Relaxed surfaces of Na9Ir8O24 (P-1)

Miller indices refer to the conventional cell with roughly a = 5.3 Å, b = 5.3 Å, c = 20.5 Å, alpha = 85.0°, beta = 92.5°, gamma = 120.0°. A slab's termination, or an adsorbate's site, needn't be the most stable one. Unless it was free, the lattice is the bulk crystal's, which may come from another functional.

A (001) slab (8 Ir, 9 Na and 24 O atoms, net moment 5.5 μB), relaxed in r2SCAN with the first 20 atoms held:
41
Lattice="5.3228 0 0 2.6556 4.6134 0 0 0 34.3839" pbc="T T F"
Na 6.2 4.612 6.436
O 4.589 1.841 7.161
O 1.947 2.785 7.162
O 4.083 4.601 7.162
Ir 6.203 1.537 8.214
Ir 3.541 3.075 8.255
O 0.294 0.018 9.305
O 2.489 1.786 9.305
O 5.183 2.806 9.306
Na 3.543 0 10.372
Na 6.205 1.537 11.248
O 4.114 1.507 12.291
O 7.22 3.365 12.29
O 4.61 4.355 12.291
Ir 3.54 3.075 13.322
Ir 3.546 0 13.403
O 2.971 1.567 14.433
O 5.132 3.333 14.433
O 2.521 4.323 14.434
Na 6.203 1.538 15.46
Na 3.541 3.078 16.365
O 1.884 0.24 17.403
O 4.575 1.322 17.407
O 6.825 3.061 17.403
Ir 3.539 0.003 18.419
Ir 6.205 1.545 18.462
O 5.223 0.138 19.517
O 2.573 1.37 19.531
O 5.5 3.093 19.531
Na 4.423 1.538 21.048
Na 4.304 4.54 21.044
Na 1.882 3.147 21.05
O 6.286 1.681 22.561
O 3.611 2.944 22.578
O 6.026 4.608 22.563
Ir 2.65 1.528 23.651
Ir 5.316 3.07 23.651
O 4.28 1.785 24.683
O 6.94 2.815 24.688
O 4.715 4.607 24.688
Na 7.97 4.608 25.404

A (001) slab with O added as an adsorbate (24 Ir, 27 Na and 73 O atoms, net moment 16.3 μB), relaxed in r2SCAN with the first 63 atoms held:
124
Lattice="7.9784 4.6134 0 -7.99 4.6134 0 0 0 34.3839" pbc="T T F"
Na -2.676 4.608 6.48
Na 2.646 4.608 6.48
Na 7.969 4.608 6.48
O -1.043 1.784 7.201
O -3.706 2.816 7.196
O 1.617 2.816 7.196
O -5.932 4.607 7.196
O -0.609 4.607 7.196
O 4.713 4.607 7.196
O -3.711 6.397 7.201
O 1.612 6.397 7.201
O -1.05 7.429 7.196
Ir -0.008 3.07 8.233
Ir -5.341 6.141 8.233
Ir -0.018 6.141 8.233
Ir 5.304 6.141 8.233
Ir -2.675 7.683 8.233
Ir 2.648 7.683 8.233
O 0.963 1.682 9.324
O -1.712 2.942 9.307
O 3.61 2.942 9.307
O -4.623 4.608 9.322
O 0.7 4.608 9.322
O 6.023 4.608 9.322
O -1.704 6.296 9.324
O 3.619 6.296 9.324
O 0.943 7.555 9.307
Na -0.898 1.537 10.838
Na -3.441 3.15 10.834
Na 1.882 3.15 10.834
Na -6.345 4.537 10.842
Na -1.022 4.537 10.842
Na 4.301 4.537 10.842
Na -3.565 6.15 10.838
Na 1.758 6.15 10.838
Na -0.786 7.764 10.834
O -0.1 0.14 12.37
O -5.142 3.094 12.356
O 0.18 3.094 12.356
O -2.767 4.753 12.37
O 2.556 4.753 12.37
O -5.421 5.981 12.352
O -0.098 5.981 12.352
O 5.225 5.981 12.352
O -2.487 7.707 12.356
Ir 0.881 1.547 13.424
Ir -1.786 6.16 13.424
Ir 3.537 6.16 13.424
Ir -4.452 4.618 13.466
Ir 0.87 4.618 13.466
Ir 6.193 4.618 13.466
O -0.746 1.319 14.477
O -3.824 3.064 14.481
O 1.499 3.064 14.481
O -6.106 4.857 14.481
O -0.783 4.857 14.481
O 4.54 4.857 14.481
O -3.413 5.932 14.477
O 1.91 5.932 14.477
O -1.168 7.677 14.481
Na -1.782 3.078 15.516
Na 3.541 3.078 15.516
Na 0.874 7.691 15.516
Na 0.885 1.539 16.427
Na -1.787 6.153 16.423
Na 3.537 6.153 16.424
O -0.191 3.333 17.447
O 2.523 4.325 17.446
O -2.352 1.569 17.451
O -5.508 3.334 17.455
O 5.136 3.333 17.456
O -2.8 4.331 17.458
O -5.015 6.181 17.453
O 0.301 6.184 17.451
O -0.143 8.942 17.452
Ir -4.442 4.616 18.488
Ir 0.879 4.614 18.475
Ir 6.204 4.617 18.482
Ir -1.779 3.076 18.562
Ir 3.541 3.077 18.563
Ir 0.875 7.692 18.562
O -1.196 1.512 19.594
O -3.418 3.369 19.599
O 1.893 3.36 19.587
O -0.704 4.347 19.596
O -6.04 4.363 19.591
O 4.608 4.366 19.588
O -3.876 6.124 19.597
O 1.441 6.119 19.586
O -0.766 7.987 19.598
Na -1.771 6.147 20.603
Na 3.518 6.163 20.591
Na 0.896 1.531 20.675
Na 0.859 4.558 21.525
Na 6.214 4.632 21.504
Na -4.408 4.648 21.553
O 2.513 7.377 22.403
O 2.468 1.875 22.52
O -2.272 4.657 22.529
O 2.996 4.655 22.519
O -0.149 6.43 22.521
O -2.801 7.408 22.486
O -2.72 1.77 22.674
O -7.737 4.709 22.657
O -0.126 2.819 22.831
Ir 0.928 7.663 23.545
Ir 3.583 3.095 23.58
Ir -1.77 6.19 23.621
Ir 3.51 6.171 23.6
Ir -1.833 3.117 23.736
Ir 0.964 1.5 23.778
O -3.641 2.997 24.556
O -6.246 4.464 24.555
O 1.863 6.336 24.598
O 4.078 4.615 24.677
O -3.345 6.524 24.713
O -0.692 7.415 24.66
O 2.042 2.758 24.756
O -1.287 4.657 24.759
O -0.206 1.309 25.305
O -1.453 1.997 25.269
Na 0.859 4.55 25.423
Na 6.061 4.36 25.59
Na -4.349 4.778 25.618

A (001) slab with O added as an adsorbate (24 Ir, 27 Na and 73 O atoms, net moment 14.7 μB), relaxed in r2SCAN with the first 60 atoms held:
124
Lattice="7.9784 4.6134 0 -7.99 4.6134 0 0 0 34.3839" pbc="T T F"
Na -4.445 4.612 6.436
Na 0.877 4.612 6.436
Na 6.2 4.612 6.436
O -0.734 1.841 7.161
O -3.376 2.785 7.162
O 1.947 2.785 7.162
O -6.563 4.601 7.162
O -1.24 4.601 7.162
O 4.083 4.601 7.162
O -3.401 6.454 7.161
O 1.921 6.454 7.161
O -0.72 7.398 7.162
Ir 0.88 1.537 8.214
Ir -1.787 6.15 8.214
Ir 3.535 6.15 8.214
Ir -1.782 3.075 8.255
Ir 3.541 3.075 8.255
Ir 0.874 7.689 8.255
O -2.834 1.786 9.305
O 2.489 1.786 9.305
O -0.14 2.806 9.306
O -7.696 4.632 9.305
O -2.373 4.632 9.305
O 2.95 4.632 9.305
O -0.178 6.399 9.305
O -2.807 7.419 9.306
O 2.515 7.419 9.306
Na -4.447 4.613 10.372
Na 0.876 4.613 10.372
Na 6.198 4.613 10.372
Na 0.882 1.537 11.248
Na -1.785 6.15 11.248
Na 3.538 6.15 11.248
O -1.209 1.507 12.291
O -3.426 3.365 12.29
O 1.897 3.365 12.29
O -6.036 4.355 12.291
O -0.713 4.355 12.291
O 4.61 4.355 12.291
O -3.876 6.121 12.291
O 1.447 6.121 12.291
O -0.77 7.979 12.29
Ir -1.783 3.075 13.322
Ir 3.54 3.075 13.322
Ir 0.873 7.688 13.322
Ir -4.444 4.613 13.403
Ir 0.878 4.613 13.403
Ir 6.201 4.613 13.403
O -2.351 1.567 14.433
O -5.514 3.333 14.433
O -0.191 3.333 14.433
O 5.132 3.333 14.433
O -2.802 4.323 14.434
O 2.521 4.323 14.434
O -5.019 6.18 14.433
O 0.304 6.18 14.433
O -0.147 8.937 14.434
Na 0.881 1.538 15.46
Na -1.787 6.151 15.46
Na 3.536 6.151 15.46
Na -1.78 3.077 16.367
Na 3.543 3.078 16.367
Na 0.875 7.691 16.368
O -0.743 1.323 17.408
O -3.818 3.062 17.405
O 1.506 3.063 17.405
O -6.102 4.853 17.403
O -0.78 4.852 17.406
O 4.543 4.854 17.403
O -3.414 5.935 17.408
O 1.909 5.935 17.408
O -1.164 7.674 17.402
Ir -4.449 4.615 18.42
Ir 0.874 4.616 18.421
Ir 6.199 4.615 18.417
Ir 0.887 1.545 18.463
Ir -1.784 6.157 18.462
Ir 3.54 6.157 18.463
O -0.094 0.134 19.515
O -5.146 3.091 19.531
O 0.184 3.093 19.536
O -2.766 4.75 19.519
O 2.559 4.751 19.519
O -5.413 5.987 19.534
O -0.093 5.986 19.531
O 5.234 5.984 19.531
O -2.49 7.705 19.53
Na -0.891 1.545 21.028
Na -3.438 3.132 21.042
Na -6.338 4.537 21.033
Na -1.02 4.54 21.041
Na 4.315 4.538 21.04
Na -3.57 6.154 21.046
Na 1.748 6.152 21.044
Na -0.785 7.759 21.038
Na 1.89 3.16 21.063
O -4.634 4.594 22.544
O 0.979 1.731 22.598
O -1.698 2.912 22.564
O 3.643 2.948 22.589
O 0.663 4.626 22.565
O 6.03 4.634 22.58
O -1.693 6.323 22.57
O 3.618 6.285 22.555
O 0.936 7.56 22.571
Ir -0.038 3.07 23.654
Ir 5.318 3.092 23.669
Ir -5.3 6.1 23.657
Ir 5.294 6.133 23.659
Ir -0.024 6.171 23.657
Ir 2.642 7.662 23.655
O -1.089 1.842 24.721
O -3.701 2.833 24.678
O 1.618 2.809 24.746
O -5.943 4.582 24.682
O -0.601 4.634 24.672
O 4.656 4.598 24.705
O -3.662 6.346 24.667
O 1.636 6.348 24.671
O -1.014 7.505 24.693
Na -2.642 4.578 25.518
Na 0.041 0.142 25.602
Na 2.638 4.615 25.698
O 1.479 2.587 26.11

A (001) slab (24 Ir, 27 Na and 72 O atoms, net moment 16.3 μB), relaxed in r2SCAN with the first 63 atoms held:
123
Lattice="7.9784 4.6134 0 -7.99 4.6134 0 0 0 34.3839" pbc="T T F"
Na -2.676 4.608 6.48
Na 2.646 4.608 6.48
Na 7.969 4.608 6.48
O -1.043 1.784 7.201
O -3.706 2.816 7.196
O 1.617 2.816 7.196
O -5.932 4.607 7.196
O -0.609 4.607 7.196
O 4.713 4.607 7.196
O -3.711 6.397 7.201
O 1.612 6.397 7.201
O -1.05 7.429 7.196
Ir -0.008 3.07 8.233
Ir -5.341 6.141 8.233
Ir -0.018 6.141 8.233
Ir 5.304 6.141 8.233
Ir -2.675 7.683 8.233
Ir 2.648 7.683 8.233
O 0.963 1.682 9.324
O -1.712 2.942 9.307
O 3.61 2.942 9.307
O -4.623 4.608 9.322
O 0.7 4.608 9.322
O 6.023 4.608 9.322
O -1.704 6.296 9.324
O 3.619 6.296 9.324
O 0.943 7.555 9.307
Na -0.898 1.537 10.838
Na -3.441 3.15 10.834
Na 1.882 3.15 10.834
Na -6.345 4.537 10.842
Na -1.022 4.537 10.842
Na 4.301 4.537 10.842
Na -3.565 6.15 10.838
Na 1.758 6.15 10.838
Na -0.786 7.764 10.834
O -0.1 0.14 12.37
O -5.142 3.094 12.356
O 0.18 3.094 12.356
O -2.767 4.753 12.37
O 2.556 4.753 12.37
O -5.421 5.981 12.352
O -0.098 5.981 12.352
O 5.225 5.981 12.352
O -2.487 7.707 12.356
Ir 0.881 1.547 13.424
Ir -1.786 6.16 13.424
Ir 3.537 6.16 13.424
Ir -4.452 4.618 13.466
Ir 0.87 4.618 13.466
Ir 6.193 4.618 13.466
O -0.746 1.319 14.477
O -3.824 3.064 14.481
O 1.499 3.064 14.481
O -6.106 4.857 14.481
O -0.783 4.857 14.481
O 4.54 4.857 14.481
O -3.413 5.932 14.477
O 1.91 5.932 14.477
O -1.168 7.677 14.481
Na -1.782 3.078 15.516
Na 3.541 3.078 15.516
Na 0.874 7.691 15.516
Na 0.88 1.538 16.425
Na -1.787 6.151 16.425
Na 3.536 6.152 16.425
O -2.353 1.567 17.45
O -5.515 3.332 17.451
O -0.192 3.333 17.451
O 5.13 3.333 17.451
O -2.803 4.325 17.451
O 2.52 4.326 17.451
O -5.02 6.18 17.45
O 0.303 6.18 17.45
O -0.147 8.939 17.452
Ir -4.446 4.614 18.479
Ir 0.877 4.614 18.48
Ir 6.2 4.614 18.48
Ir -1.784 3.075 18.562
Ir 3.539 3.075 18.562
Ir 0.872 7.688 18.562
O -1.206 1.508 19.592
O -3.429 3.361 19.591
O 1.894 3.361 19.591
O -6.038 4.359 19.591
O -0.716 4.359 19.591
O 4.608 4.359 19.592
O -3.874 6.121 19.592
O 1.449 6.122 19.593
O -0.773 7.975 19.592
Na 0.881 1.536 20.642
Na -1.787 6.151 20.642
Na 3.536 6.151 20.642
Na -4.449 4.613 21.497
Na 0.873 4.612 21.494
Na 6.196 4.613 21.493
O -2.835 1.783 22.575
O 2.486 1.783 22.575
O -0.142 2.808 22.575
O -7.701 4.63 22.574
O -2.378 4.632 22.574
O 2.944 4.631 22.575
O -0.179 6.396 22.576
O -2.809 7.421 22.575
O 2.514 7.42 22.575
Ir -1.785 3.075 23.623
Ir 3.537 3.076 23.623
Ir 0.87 7.688 23.624
Ir 0.876 1.535 23.665
Ir -1.792 6.149 23.665
Ir 3.532 6.151 23.665
O -0.737 1.84 24.718
O -3.379 2.785 24.716
O 1.945 2.785 24.716
O -6.567 4.601 24.719
O -1.244 4.599 24.718
O 4.079 4.601 24.718
O -3.404 6.453 24.718
O 1.918 6.454 24.718
O -0.724 7.398 24.717
Na -4.449 4.612 25.444
Na 0.874 4.611 25.441
Na 6.197 4.611 25.441

A (001) slab with O2H added as an adsorbate (1 H, 24 Ir, 27 Na and 74 O atoms, net moment 15.6 μB), relaxed in r2SCAN with the first 60 atoms held:
126
Lattice="7.9784 4.6134 0 -7.99 4.6134 0 0 0 34.3839" pbc="T T F"
Na -4.445 4.612 6.436
Na 0.877 4.612 6.436
Na 6.2 4.612 6.436
O -0.734 1.841 7.161
O -3.376 2.785 7.162
O 1.947 2.785 7.162
O -6.563 4.601 7.162
O -1.24 4.601 7.162
O 4.083 4.601 7.162
O -3.401 6.454 7.161
O 1.921 6.454 7.161
O -0.72 7.398 7.162
Ir 0.88 1.537 8.214
Ir -1.787 6.15 8.214
Ir 3.535 6.15 8.214
Ir -1.782 3.075 8.255
Ir 3.541 3.075 8.255
Ir 0.874 7.689 8.255
O -2.834 1.786 9.305
O 2.489 1.786 9.305
O -0.14 2.806 9.306
O -7.696 4.632 9.305
O -2.373 4.632 9.305
O 2.95 4.632 9.305
O -0.178 6.399 9.305
O -2.807 7.419 9.306
O 2.515 7.419 9.306
Na -4.447 4.613 10.372
Na 0.876 4.613 10.372
Na 6.198 4.613 10.372
Na 0.882 1.537 11.248
Na -1.785 6.15 11.248
Na 3.538 6.15 11.248
O -1.209 1.507 12.291
O -3.426 3.365 12.29
O 1.897 3.365 12.29
O -6.036 4.355 12.291
O -0.713 4.355 12.291
O 4.61 4.355 12.291
O -3.876 6.121 12.291
O 1.447 6.121 12.291
O -0.77 7.979 12.29
Ir -1.783 3.075 13.322
Ir 3.54 3.075 13.322
Ir 0.873 7.688 13.322
Ir -4.444 4.613 13.403
Ir 0.878 4.613 13.403
Ir 6.201 4.613 13.403
O -2.351 1.567 14.433
O -5.514 3.333 14.433
O -0.191 3.333 14.433
O 5.132 3.333 14.433
O -2.802 4.323 14.434
O 2.521 4.323 14.434
O -5.019 6.18 14.433
O 0.304 6.18 14.433
O -0.147 8.937 14.434
Na 0.881 1.538 15.46
Na -1.787 6.151 15.46
Na 3.536 6.151 15.46
Na -1.781 3.078 16.367
Na 3.542 3.078 16.367
Na 0.875 7.691 16.367
O -0.746 1.322 17.407
O -3.82 3.063 17.404
O 1.503 3.063 17.404
O -6.104 4.855 17.404
O -0.78 4.855 17.403
O 4.542 4.855 17.403
O -3.414 5.935 17.408
O 1.91 5.936 17.408
O -1.165 7.676 17.403
Ir -4.45 4.617 18.42
Ir 0.874 4.617 18.419
Ir 6.196 4.617 18.418
Ir 0.883 1.545 18.463
Ir -1.783 6.158 18.462
Ir 3.54 6.159 18.463
O -0.1 0.138 19.516
O -5.143 3.093 19.532
O 0.18 3.094 19.531
O -2.764 4.751 19.516
O 2.559 4.752 19.517
O -5.416 5.984 19.533
O -0.091 5.985 19.531
O 5.231 5.985 19.531
O -2.489 7.707 19.53
Na -0.9 1.541 21.046
Na 1.887 3.148 21.048
Na -3.435 3.151 21.049
Na -6.349 4.541 21.042
Na -1.016 4.543 21.046
Na 4.312 4.543 21.047
Na -3.562 6.149 21.048
Na 1.761 6.152 21.048
Na -0.786 7.759 21.049
O 0.96 1.699 22.565
O -1.7 2.939 22.581
O 3.63 2.94 22.574
O -4.65 4.61 22.557
O 0.694 4.614 22.56
O 6.024 4.612 22.576
O -1.696 6.306 22.563
O 3.644 6.308 22.559
O 0.943 7.546 22.581
Ir 2.654 1.547 23.637
Ir 2.657 7.673 23.639
Ir -0.003 3.078 23.657
Ir -0.015 6.146 23.657
Ir 5.319 6.144 23.663
Ir -2.665 7.685 23.663
O -1.023 1.776 24.689
O -3.692 2.849 24.672
O 1.641 2.856 24.667
O -5.983 4.612 24.701
O -0.637 4.612 24.682
O 4.712 4.608 24.696
O -3.697 6.364 24.666
O 1.635 6.369 24.661
O -1.029 7.45 24.69
Na 2.664 4.614 25.543
Na -2.666 4.608 25.606
Na 7.92 4.611 25.697
H -5.493 4.626 25.942
O -5.251 4.626 27.014
O -6.445 4.602 27.579

A (001) slab with O2H added as an adsorbate (1 H, 24 Ir, 27 Na and 74 O atoms, net moment 14.3 μB), relaxed in r2SCAN with the first 60 atoms held:
126
Lattice="7.9784 4.6134 0 -7.99 4.6134 0 0 0 34.3839" pbc="T T F"
Na -4.445 4.612 6.436
Na 0.877 4.612 6.436
Na 6.2 4.612 6.436
O -0.734 1.841 7.161
O -3.376 2.785 7.162
O 1.947 2.785 7.162
O -6.563 4.601 7.162
O -1.24 4.601 7.162
O 4.083 4.601 7.162
O -3.401 6.454 7.161
O 1.921 6.454 7.161
O -0.72 7.398 7.162
Ir 0.88 1.537 8.214
Ir -1.787 6.15 8.214
Ir 3.535 6.15 8.214
Ir -1.782 3.075 8.255
Ir 3.541 3.075 8.255
Ir 0.874 7.689 8.255
O -2.834 1.786 9.305
O 2.489 1.786 9.305
O -0.14 2.806 9.306
O -7.696 4.632 9.305
O -2.373 4.632 9.305
O 2.95 4.632 9.305
O -0.178 6.399 9.305
O -2.807 7.419 9.306
O 2.515 7.419 9.306
Na -4.447 4.613 10.372
Na 0.876 4.613 10.372
Na 6.198 4.613 10.372
Na 0.882 1.537 11.248
Na -1.785 6.15 11.248
Na 3.538 6.15 11.248
O -1.209 1.507 12.291
O -3.426 3.365 12.29
O 1.897 3.365 12.29
O -6.036 4.355 12.291
O -0.713 4.355 12.291
O 4.61 4.355 12.291
O -3.876 6.121 12.291
O 1.447 6.121 12.291
O -0.77 7.979 12.29
Ir -1.783 3.075 13.322
Ir 3.54 3.075 13.322
Ir 0.873 7.688 13.322
Ir -4.444 4.613 13.403
Ir 0.878 4.613 13.403
Ir 6.201 4.613 13.403
O -2.351 1.567 14.433
O -5.514 3.333 14.433
O -0.191 3.333 14.433
O 5.132 3.333 14.433
O -2.802 4.323 14.434
O 2.521 4.323 14.434
O -5.019 6.18 14.433
O 0.304 6.18 14.433
O -0.147 8.937 14.434
Na 0.881 1.538 15.46
Na -1.787 6.151 15.46
Na 3.536 6.151 15.46
Na -1.781 3.075 16.367
Na 3.542 3.076 16.367
Na 0.875 7.689 16.367
O -0.745 1.321 17.409
O -3.82 3.06 17.403
O 1.505 3.061 17.405
O -0.781 4.85 17.405
O -6.105 4.852 17.405
O 4.543 4.853 17.402
O -3.415 5.933 17.406
O 1.909 5.934 17.408
O -1.163 7.672 17.404
Ir -4.451 4.614 18.419
Ir 0.875 4.615 18.42
Ir 6.197 4.612 18.418
Ir 0.884 1.544 18.464
Ir -1.785 6.153 18.462
Ir 3.541 6.156 18.462
O -0.097 0.133 19.518
O -5.147 3.09 19.532
O 0.181 3.091 19.537
O -2.766 4.745 19.517
O 2.561 4.752 19.517
O -5.415 5.984 19.533
O -0.091 5.983 19.533
O 5.232 5.983 19.532
O -2.491 7.702 19.528
Na -0.904 1.537 21.034
Na 1.896 3.165 21.049
Na -6.34 4.533 21.031
Na -1.018 4.535 21.04
Na 4.318 4.534 21.043
Na -3.577 6.144 21.044
Na 1.755 6.155 21.042
Na -0.783 7.748 21.039
Na -3.45 3.136 21.053
O -1.711 6.295 22.547
O 0.997 1.74 22.585
O -1.726 2.924 22.565
O 3.627 2.942 22.575
O -4.645 4.585 22.558
O 0.702 4.641 22.563
O 6.044 4.594 22.562
O 3.61 6.275 22.584
O 0.952 7.557 22.59
Ir -0.062 3.076 23.638
Ir -5.338 6.099 23.636
Ir -0.017 6.136 23.648
Ir -2.672 7.673 23.64
Ir 5.301 6.119 23.663
Ir 2.639 7.66 23.669
O -1.02 1.745 24.687
O -3.706 2.803 24.706
O -5.912 4.597 24.718
O -0.691 4.598 24.652
O 4.699 4.579 24.689
O -3.713 6.393 24.651
O 1.592 6.365 24.715
O -1.047 7.431 24.685
O 1.67 2.931 24.768
Na -2.726 4.611 25.504
Na -0.016 9.17 25.519
H 1.426 2.516 25.617
Na 2.734 4.74 25.689
O 1.37 2.375 27.471
O 2.012 3.431 27.694
